Relaxed structures from a DFT study of the Ga vacancy at the threading edge (a-type) dislocation in GaN (P63mc)

They can include metastable forms and reference structures, such as a clean host or a free molecule. Learned potentials proposed many of the starting structures, and made any amorphous part.

The defect in the dipole's cell (Ga339N340, charge -3), relaxed in r2SCAN:
679
Lattice="27.1054 0 -0.0001 1.511 27.6512 -0.0001 0 0 10.3674" pbc="T T T"
Ga 19.526 1.537 0.001
Ga 16.198 1.596 0.002
Ga 22.863 1.591 0
Ga 12.828 1.757 0.004
Ga 26.254 1.751 0.002
Ga 2.559 1.931 0.003
Ga 9.431 1.94 0.004
Ga 5.999 2.116 0.001
Ga 17.887 4.28 0.002
Ga 21.166 4.269 0.001
Ga 24.469 4.346 -0.001
Ga 14.599 4.373 0.002
Ga 11.269 4.536 0
Ga 4.125 4.732 0.005
Ga 7.871 4.748 0.006
Ga 19.527 7.004 0.001
Ga 16.339 7.065 0.003
Ga 13.171 7.202 0.002
Ga 1.95 7.35 -0.001
Ga 10.048 7.397 0.003
Ga 17.979 9.798 0.003
Ga 14.914 9.935 0.006
Ga 27.198 10.043 -0.001
Ga 11.901 10.128 0.008
Ga 8.973 10.414 0.004
Ga 16.498 12.678 0.003
Ga 13.509 12.895 0.006
Ga 10.533 13.123 0.008
Ga 4.452 13.266 0.002
Ga 7.517 13.285 0.006
Ga 15.091 15.665 0.001
Ga 12.088 15.862 0.009
Ga 9.051 16.012 0.01
Ga 5.969 16.054 0.005
Ga 13.702 18.606 0.009
Ga 10.625 18.744 0.01
Ga 4.378 18.793 0
Ga 7.508 18.812 0.007
Ga 15.474 21.306 0.016
Ga 12.307 21.448 0.007
Ga 9.11 21.539 0.006
Ga 5.899 21.554 0.001
Ga 21.068 23.641 0
Ga 17.535 23.878 0.003
Ga 24.563 23.929 0.001
Ga 14.14 24.082 0.005
Ga 10.807 24.226 0.005
Ga 7.507 24.281 0.003
Ga 15.951 26.647 0.003
Ga 26.149 26.667 0.002
Ga 2.446 26.839 0.001
Ga 12.557 26.834 0.005
Ga 5.837 26.989 0.001
Ga 9.179 26.987 0.003
Ga 22.076 19.993 1.68
N 22.471 18.048 1.793
N 17.978 9.799 1.948
N 21.081 9.765 1.942
N 24.175 9.847 1.941
N 27.217 10.046 1.942
N 3.041 10.373 1.927
N 8.947 10.414 1.934
N 5.994 10.647 1.908
N 19.525 12.538 1.93
N 22.577 12.566 1.921
N 16.502 12.69 1.945
N 25.588 12.764 1.929
N 1.441 13.063 1.933
N 10.536 13.131 1.948
N 4.444 13.289 1.933
N 7.531 13.31 1.938
N 21.03 15.265 1.891
N 18.042 15.407 1.928
N 24.029 15.461 1.905
N 15.083 15.678 1.948
N 26.979 15.779 1.921
N 2.892 15.986 1.936
N 9.061 16.027 1.949
N 5.974 16.064 1.945
N 19.577 18.103 1.907
N 16.69 18.436 1.933
N 25.358 18.505 1.899
N 1.29 18.692 1.929
N 4.387 18.797 1.945
N 18.581 21.136 1.939
N 23.539 21.245 1.851
N 26.596 21.337 1.935
N 2.692 21.482 1.947
N 19.523 1.525 1.966
N 16.194 1.581 1.969
N 22.863 1.571 1.967
N 12.82 1.741 1.969
N 26.262 1.729 1.967
N 2.569 1.91 1.97
N 9.425 1.923 1.973
N 6.001 2.087 1.978
N 17.884 4.27 1.964
N 21.168 4.256 1.963
N 24.478 4.33 1.963
N 14.589 4.364 1.967
N 0.739 4.494 1.967
N 11.246 4.53 1.971
N 4.175 4.706 1.977
N 7.823 4.724 1.979
N 19.527 6.998 1.957
N 22.738 7.02 1.955
N 16.324 7.063 1.96
N 25.961 7.137 1.956
N 13.123 7.204 1.963
N 2.1 7.357 1.956
N 9.897 7.408 1.961
N 5.217 7.794 1.959
N 6.786 7.804 1.96
N 14.907 9.943 1.954
N 11.881 10.139 1.954
N 13.511 12.909 1.952
N 12.089 15.875 1.952
N 13.682 18.619 1.954
N 7.513 18.817 1.952
N 10.623 18.753 1.955
N 15.468 21.302 1.971
N 12.304 21.447 1.962
N 5.905 21.548 1.955
N 9.112 21.535 1.96
N 21.024 23.63 1.971
N 17.503 23.879 1.968
N 24.586 23.924 1.961
N 14.128 24.063 1.967
N 27.973 24.084 1.953
N 4.209 24.223 1.959
N 10.806 24.21 1.966
N 7.511 24.268 1.964
N 19.35 26.454 1.97
N 22.719 26.458 1.968
N 15.939 26.632 1.969
N 26.158 26.646 1.966
N 2.455 26.816 1.964
N 12.553 26.813 1.969
N 5.839 26.968 1.969
N 9.183 26.967 1.971
Ga 21.062 17.095 2.538
Ga 19.993 19.939 2.524
Ga 17.857 0.653 2.593
Ga 21.196 0.654 2.592
Ga 14.479 0.813 2.597
Ga 24.592 0.817 2.596
Ga 0.892 0.994 2.597
Ga 11.09 0.997 2.599
Ga 4.312 1.166 2.595
Ga 7.684 1.168 2.596
Ga 16.223 3.425 2.596
Ga 19.525 3.366 2.595
Ga 22.835 3.411 2.594
Ga 12.887 3.578 2.598
Ga 26.191 3.56 2.596
Ga 2.487 3.747 2.601
Ga 9.503 3.763 2.602
Ga 5.999 3.963 2.602
Ga 17.913 6.112 2.596
Ga 21.14 6.098 2.594
Ga 14.69 6.207 2.598
Ga 24.378 6.17 2.593
Ga 0.533 6.329 2.594
Ga 11.454 6.371 2.598
Ga 3.821 6.529 2.597
Ga 8.18 6.55 2.6
Ga 19.525 8.841 2.595
Ga 16.406 8.907 2.6
Ga 22.654 8.864 2.592
Ga 25.76 8.978 2.594
Ga 13.328 9.051 2.603
Ga 1.703 9.186 2.599
Ga 10.296 9.243 2.605
Ga 4.613 9.553 2.596
Ga 7.382 9.568 2.598
Ga 17.984 11.64 2.594
Ga 21.063 11.605 2.585
Ga 24.134 11.691 2.584
Ga 14.95 11.793 2.6
Ga 27.151 11.898 2.588
Ga 11.952 11.995 2.601
Ga 3.006 12.2 2.593
Ga 8.977 12.239 2.601
Ga 5.989 12.406 2.598
Ga 19.519 14.372 2.577
Ga 22.577 14.405 2.562
Ga 16.506 14.534 2.595
Ga 25.576 14.616 2.573
Ga 13.533 14.765 2.598
Ga 1.429 14.905 2.584
Ga 10.535 14.967 2.601
Ga 4.443 15.099 2.596
Ga 7.508 15.118 2.601
Ga 18.073 17.246 2.568
Ga 23.974 17.321 2.551
Ga 15.146 17.534 2.593
Ga 26.91 17.63 2.564
Ga 12.123 17.717 2.601
Ga 2.85 17.814 2.588
Ga 5.949 17.889 2.596
Ga 9.054 17.853 2.6
Ga 16.994 20.257 2.586
Ga 25.03 20.319 2.58
Ga 13.856 20.45 2.603
Ga 28.212 20.516 2.58
Ga 4.305 20.625 2.59
Ga 7.503 20.646 2.596
Ga 10.691 20.584 2.599
Ga 19.171 22.879 2.575
Ga 22.928 22.877 2.594
Ga 15.768 23.111 2.592
Ga 26.312 23.14 2.571
Ga 2.56 23.305 2.584
Ga 12.436 23.275 2.594
Ga 5.864 23.38 2.591
Ga 9.146 23.368 2.594
Ga 21.04 25.511 2.582
Ga 17.608 25.698 2.593
Ga 24.481 25.72 2.597
Ga 14.211 25.888 2.597
Ga 27.888 25.901 2.591
Ga 10.84 26.047 2.596
Ga 4.169 26.056 2.592
Ga 7.508 26.107 2.594
N 21.036 16.994 4.447
N 21.132 6.104 4.548
N 24.355 6.174 4.546
N 0.455 6.319 4.544
N 11.537 6.357 4.549
N 3.568 6.487 4.527
N 8.442 6.506 4.529
N 19.519 8.83 4.54
N 16.404 8.894 4.543
N 22.649 8.851 4.536
N 13.343 9.033 4.545
N 25.748 8.961 4.535
N 1.668 9.163 4.534
N 10.337 9.218 4.542
N 4.543 9.536 4.508
N 7.458 9.552 4.511
N 17.968 11.615 4.533
N 21.06 11.579 4.524
N 24.146 11.662 4.522
N 14.939 11.772 4.542
N 27.162 11.875 4.529
N 11.946 11.972 4.545
N 3.007 12.189 4.525
N 8.983 12.23 4.534
N 5.993 12.368 4.519
N 19.496 14.328 4.507
N 22.59 14.354 4.492
N 16.492 14.513 4.534
N 25.59 14.591 4.51
N 13.52 14.741 4.544
N 1.445 14.884 4.523
N 10.527 14.953 4.543
N 4.455 15.078 4.53
N 7.504 15.099 4.536
N 18.067 17.225 4.498
N 23.966 17.291 4.479
N 15.151 17.513 4.543
N 26.919 17.602 4.506
N 12.123 17.703 4.548
N 2.857 17.801 4.531
N 9.052 17.843 4.546
N 5.952 17.88 4.54
N 20.218 19.854 4.49
N 24.921 20.296 4.526
N 28.181 20.516 4.535
N 4.299 20.63 4.545
N 19.209 22.934 4.55
N 22.838 22.974 4.548
N 26.298 23.17 4.538
N 2.56 23.327 4.547
N 17.848 0.693 4.561
N 21.201 0.696 4.56
N 14.474 0.841 4.561
N 24.593 0.851 4.558
N 0.894 1.026 4.56
N 11.088 1.023 4.563
N 4.319 1.201 4.566
N 7.68 1.2 4.567
N 16.22 3.446 4.558
N 19.523 3.389 4.556
N 22.834 3.437 4.555
N 12.892 3.594 4.559
N 26.185 3.582 4.556
N 2.477 3.762 4.565
N 9.516 3.775 4.567
N 6.002 4.023 4.578
N 17.915 6.117 4.55
N 14.712 6.207 4.551
N 21.734 19.868 4.622
N 17.126 20.246 4.552
N 13.901 20.447 4.563
N 7.506 20.65 4.55
N 10.704 20.585 4.556
N 15.784 23.128 4.561
N 12.44 23.29 4.559
N 5.867 23.397 4.552
N 9.147 23.382 4.556
N 21.031 25.586 4.56
N 17.607 25.731 4.563
N 24.473 25.755 4.56
N 14.209 25.914 4.562
N 27.89 25.936 4.555
N 4.176 26.088 4.557
N 7.51 26.13 4.559
N 10.836 26.073 4.562
Ga 4.888 7.713 5.093
Ga 7.114 7.727 5.095
Ga 19.657 18.086 5.113
Ga 25.295 18.481 5.149
Ga 19.526 1.539 5.184
Ga 16.197 1.598 5.186
Ga 22.863 1.59 5.185
Ga 26.25 1.745 5.186
Ga 12.828 1.756 5.188
Ga 2.557 1.927 5.186
Ga 9.432 1.938 5.188
Ga 5.999 2.114 5.185
Ga 17.887 4.281 5.186
Ga 21.167 4.27 5.184
Ga 24.469 4.346 5.183
Ga 14.598 4.375 5.185
Ga 0.714 4.504 5.182
Ga 11.269 4.536 5.184
Ga 4.124 4.731 5.189
Ga 7.871 4.747 5.19
Ga 19.527 7.005 5.185
Ga 22.724 7.03 5.182
Ga 16.339 7.066 5.186
Ga 25.914 7.143 5.181
Ga 13.172 7.204 5.186
Ga 1.949 7.351 5.183
Ga 10.048 7.397 5.187
Ga 17.979 9.8 5.187
Ga 21.079 9.769 5.182
Ga 14.917 9.94 5.19
Ga 24.168 9.851 5.181
Ga 27.195 10.048 5.183
Ga 11.902 10.129 5.192
Ga 3.013 10.377 5.182
Ga 8.973 10.414 5.188
Ga 5.993 10.574 5.175
Ga 19.525 12.54 5.179
Ga 22.583 12.57 5.171
Ga 16.505 12.69 5.187
Ga 25.584 12.776 5.173
Ga 13.51 12.897 5.191
Ga 1.44 13.062 5.178
Ga 10.533 13.123 5.192
Ga 4.45 13.267 5.186
Ga 7.517 13.286 5.19
Ga 21.043 15.262 5.155
Ga 18.066 15.421 5.176
Ga 24.004 15.491 5.152
Ga 15.094 15.667 5.189
Ga 26.966 15.777 5.168
Ga 12.09 15.863 5.194
Ga 2.886 15.976 5.181
Ga 9.051 16.013 5.194
Ga 5.967 16.055 5.189
Ga 22.38 18.157 5.199
Ga 16.756 18.415 5.196
Ga 13.716 18.602 5.197
Ga 1.248 18.682 5.174
Ga 10.631 18.743 5.195
Ga 4.368 18.792 5.185
Ga 7.507 18.812 5.191
Ga 18.888 21.083 5.176
Ga 23.073 21.083 5.233
Ga 15.596 21.276 5.189
Ga 26.455 21.315 5.167
Ga 12.348 21.442 5.192
Ga 2.639 21.479 5.178
Ga 9.12 21.536 5.19
Ga 5.889 21.551 5.185
Ga 21.047 23.684 5.178
Ga 17.552 23.869 5.187
Ga 24.523 23.878 5.19
Ga 14.157 24.064 5.189
Ga 27.932 24.081 5.178
Ga 4.191 24.232 5.182
Ga 10.814 24.219 5.188
Ga 7.507 24.277 5.186
Ga 19.357 26.476 5.183
Ga 22.725 26.477 5.182
Ga 15.954 26.643 5.189
Ga 26.137 26.65 5.186
Ga 2.439 26.83 5.185
Ga 12.562 26.827 5.189
Ga 5.835 26.985 5.185
Ga 9.18 26.984 5.187
N 19.627 18.079 7.013
N 19.523 1.525 7.15
N 26.263 1.73 7.15
N 17.883 4.269 7.148
N 21.168 4.256 7.146
N 24.479 4.33 7.147
N 19.526 6.997 7.14
N 22.738 7.019 7.138
N 16.324 7.062 7.143
N 25.962 7.136 7.14
N 13.123 7.205 7.147
N 2.1 7.357 7.139
N 9.897 7.408 7.145
N 5.217 7.794 7.142
N 6.786 7.804 7.143
N 17.977 9.797 7.131
N 21.08 9.762 7.126
N 24.177 9.844 7.124
N 14.908 9.946 7.137
N 27.218 10.045 7.125
N 11.882 10.14 7.138
N 3.042 10.373 7.111
N 8.948 10.415 7.117
N 5.995 10.647 7.092
N 19.522 12.53 7.113
N 22.579 12.556 7.105
N 16.506 12.696 7.127
N 25.589 12.763 7.111
N 13.513 12.912 7.136
N 1.442 13.063 7.117
N 10.537 13.133 7.131
N 4.444 13.29 7.117
N 7.532 13.311 7.122
N 21.03 15.227 7.071
N 18.058 15.426 7.108
N 24.027 15.45 7.077
N 15.092 15.684 7.132
N 26.979 15.781 7.108
N 12.094 15.878 7.136
N 2.892 15.986 7.119
N 9.063 16.028 7.133
N 5.975 16.065 7.128
N 22.433 18.113 7.074
N 16.732 18.439 7.133
N 25.36 18.493 7.073
N 13.704 18.618 7.138
N 1.285 18.69 7.113
N 4.387 18.796 7.128
N 7.516 18.816 7.135
N 10.633 18.753 7.139
N 18.817 21.095 7.102
N 23.4 21.207 7.079
N 15.556 21.282 7.137
N 26.566 21.332 7.102
N 12.334 21.441 7.143
N 2.682 21.479 7.127
N 5.905 21.547 7.137
N 9.122 21.533 7.142
N 24.589 23.928 7.141
N 14.14 24.051 7.149
N 27.969 24.079 7.138
N 4.208 24.221 7.143
N 10.811 24.206 7.149
N 7.513 24.266 7.147
N 26.16 26.65 7.147
N 2.454 26.814 7.147
N 16.194 1.58 7.152
N 22.863 1.572 7.151
N 12.822 1.737 7.153
N 2.569 1.91 7.154
N 9.426 1.921 7.156
N 6.001 2.086 7.162
N 14.588 4.363 7.151
N 0.74 4.494 7.15
N 11.247 4.529 7.154
N 4.176 4.706 7.16
N 7.824 4.723 7.162
N 21.021 23.646 7.158
N 17.528 23.848 7.154
N 19.351 26.454 7.155
N 22.719 26.462 7.153
N 15.946 26.622 7.153
N 12.557 26.808 7.152
N 5.839 26.966 7.152
N 9.184 26.965 7.154
Ga 22.586 14.393 7.747
Ga 21.082 17.046 7.708
Ga 23.962 17.326 7.705
Ga 24.945 20.311 7.688
Ga 17.856 0.652 7.778
Ga 21.197 0.655 7.777
Ga 14.481 0.807 7.78
Ga 24.594 0.819 7.778
Ga 0.892 0.993 7.779
Ga 11.091 0.993 7.782
Ga 4.312 1.165 7.778
Ga 7.685 1.166 7.779
Ga 16.222 3.424 7.78
Ga 19.524 3.366 7.779
Ga 22.835 3.412 7.778
Ga 12.887 3.576 7.781
Ga 26.192 3.561 7.779
Ga 2.487 3.746 7.784
Ga 9.504 3.762 7.785
Ga 5.999 3.962 7.785
Ga 17.913 6.111 7.78
Ga 21.139 6.097 7.778
Ga 14.69 6.206 7.781
Ga 24.378 6.17 7.777
Ga 0.534 6.329 7.777
Ga 11.455 6.37 7.781
Ga 3.822 6.529 7.78
Ga 8.18 6.549 7.784
Ga 19.524 8.839 7.779
Ga 16.405 8.906 7.784
Ga 22.655 8.862 7.776
Ga 25.762 8.977 7.778
Ga 13.329 9.052 7.786
Ga 1.704 9.186 7.782
Ga 10.297 9.243 7.788
Ga 4.614 9.553 7.779
Ga 7.382 9.568 7.781
Ga 17.982 11.637 7.778
Ga 21.063 11.602 7.768
Ga 24.137 11.687 7.767
Ga 14.953 11.797 7.783
Ga 27.152 11.898 7.771
Ga 11.954 11.997 7.785
Ga 3.007 12.2 7.777
Ga 8.978 12.24 7.784
Ga 5.99 12.407 7.782
Ga 19.515 14.36 7.765
Ga 16.517 14.544 7.777
Ga 25.575 14.617 7.756
Ga 13.54 14.769 7.784
Ga 1.429 14.906 7.768
Ga 10.539 14.97 7.785
Ga 4.444 15.1 7.779
Ga 7.51 15.119 7.784
Ga 18.116 17.258 7.785
Ga 15.169 17.539 7.786
Ga 26.904 17.634 7.759
Ga 12.136 17.72 7.786
Ga 2.848 17.816 7.771
Ga 5.95 17.89 7.779
Ga 9.06 17.855 7.784
Ga 20.038 19.751 7.822
Ga 17.098 20.254 7.806
Ga 13.902 20.451 7.776
Ga 28.189 20.517 7.751
Ga 4.3 20.625 7.769
Ga 7.507 20.647 7.777
Ga 10.706 20.584 7.778
Ga 19.217 22.876 7.785
Ga 22.915 22.864 7.758
Ga 15.782 23.1 7.778
Ga 26.303 23.13 7.751
Ga 2.557 23.302 7.765
Ga 12.443 23.271 7.778
Ga 5.865 23.378 7.773
Ga 9.148 23.366 7.777
Ga 21.044 25.516 7.775
Ga 17.616 25.683 7.775
Ga 24.484 25.721 7.774
Ga 14.215 25.881 7.778
Ga 27.886 25.899 7.771
Ga 10.842 26.044 7.778
Ga 4.169 26.055 7.774
Ga 7.509 26.105 7.777
N 19.549 19.706 9.542
N 21.021 16.999 9.623
N 24.066 17.228 9.627
N 25.162 20.309 9.634
N 17.85 0.687 9.746
N 21.2 0.695 9.744
N 14.474 0.844 9.744
N 24.598 0.863 9.741
N 0.898 1.033 9.743
N 11.086 1.028 9.746
N 4.32 1.205 9.749
N 16.22 3.444 9.742
N 19.522 3.388 9.74
N 22.834 3.437 9.739
N 12.892 3.595 9.743
N 26.186 3.586 9.74
N 2.478 3.765 9.748
N 17.915 6.116 9.734
N 21.132 6.103 9.732
N 14.712 6.206 9.735
N 24.355 6.174 9.73
N 0.456 6.32 9.728
N 11.536 6.357 9.732
N 3.569 6.487 9.71
N 8.442 6.507 9.713
N 19.519 8.828 9.723
N 22.649 8.85 9.72
N 16.404 8.892 9.727
N 13.341 9.03 9.728
N 25.748 8.959 9.718
N 1.67 9.16 9.717
N 10.336 9.217 9.726
N 4.544 9.535 9.692
N 7.458 9.551 9.695
N 17.968 11.611 9.717
N 21.061 11.577 9.708
N 24.147 11.659 9.706
N 14.933 11.764 9.724
N 27.169 11.867 9.711
N 11.944 11.97 9.728
N 3.01 12.187 9.709
N 8.983 12.229 9.717
N 5.994 12.366 9.702
N 19.499 14.323 9.695
N 22.595 14.355 9.681
N 16.475 14.491 9.712
N 25.61 14.569 9.694
N 13.515 14.737 9.728
N 1.454 14.88 9.707
N 10.525 14.951 9.726
N 4.459 15.076 9.713
N 7.504 15.097 9.719
N 18.036 17.171 9.702
N 15.13 17.507 9.726
N 26.948 17.601 9.699
N 12.113 17.701 9.731
N 2.873 17.798 9.713
N 9.05 17.841 9.728
N 5.957 17.878 9.723
N 16.913 20.281 9.741
N 1.152 20.52 9.71
N 13.827 20.451 9.732
N 4.322 20.629 9.724
N 7.506 20.649 9.731
N 10.68 20.585 9.734
N 22.92 23.021 9.715
N 15.754 23.148 9.746
N 26.331 23.189 9.727
N 2.575 23.335 9.73
N 12.427 23.297 9.743
N 5.871 23.4 9.736
N 9.144 23.385 9.74
N 17.603 25.735 9.742
N 24.49 25.786 9.74
N 14.202 25.927 9.743
N 27.899 25.951 9.736
N 4.181 26.094 9.74
N 7.51 26.133 9.742
N 10.833 26.078 9.745
N 7.68 1.203 9.75
N 9.516 3.776 9.75
N 6.002 4.025 9.762
N 19.185 22.924 9.754
N 21.038 25.563 9.751
N 22.181 19.917 10.083
Ga 22.471 18.114 10.191
Ga 23.482 21.164 10.195
Ga 4.888 7.713 10.276
Ga 7.115 7.727 10.278
Ga 21.045 15.269 10.341
Ga 24.031 15.466 10.34
Ga 26.974 15.774 10.346
Ga 25.322 18.494 10.322
Ga 26.585 21.338 10.346
Ga 0.715 4.506 10.365
Ga 22.724 7.029 10.366
Ga 25.914 7.142 10.365
Ga 21.079 9.768 10.366
Ga 24.169 9.848 10.365
Ga 3.014 10.376 10.365
Ga 5.993 10.574 10.358
Ga 19.526 12.536 10.364
Ga 22.583 12.568 10.354
Ga 25.592 12.762 10.357
Ga 1.442 13.06 10.361
Ga 18.047 15.392 10.362
Ga 2.892 15.974 10.364
Ga 19.633 18.071 10.359
Ga 16.743 18.427 10.351
Ga 1.273 18.685 10.354
Ga 18.695 21.078 10.363
Ga 2.683 21.488 10.361
Ga 27.954 24.102 10.36
Ga 4.2 24.24 10.365
Ga 19.36 26.465 10.365
Ga 22.726 26.474 10.364
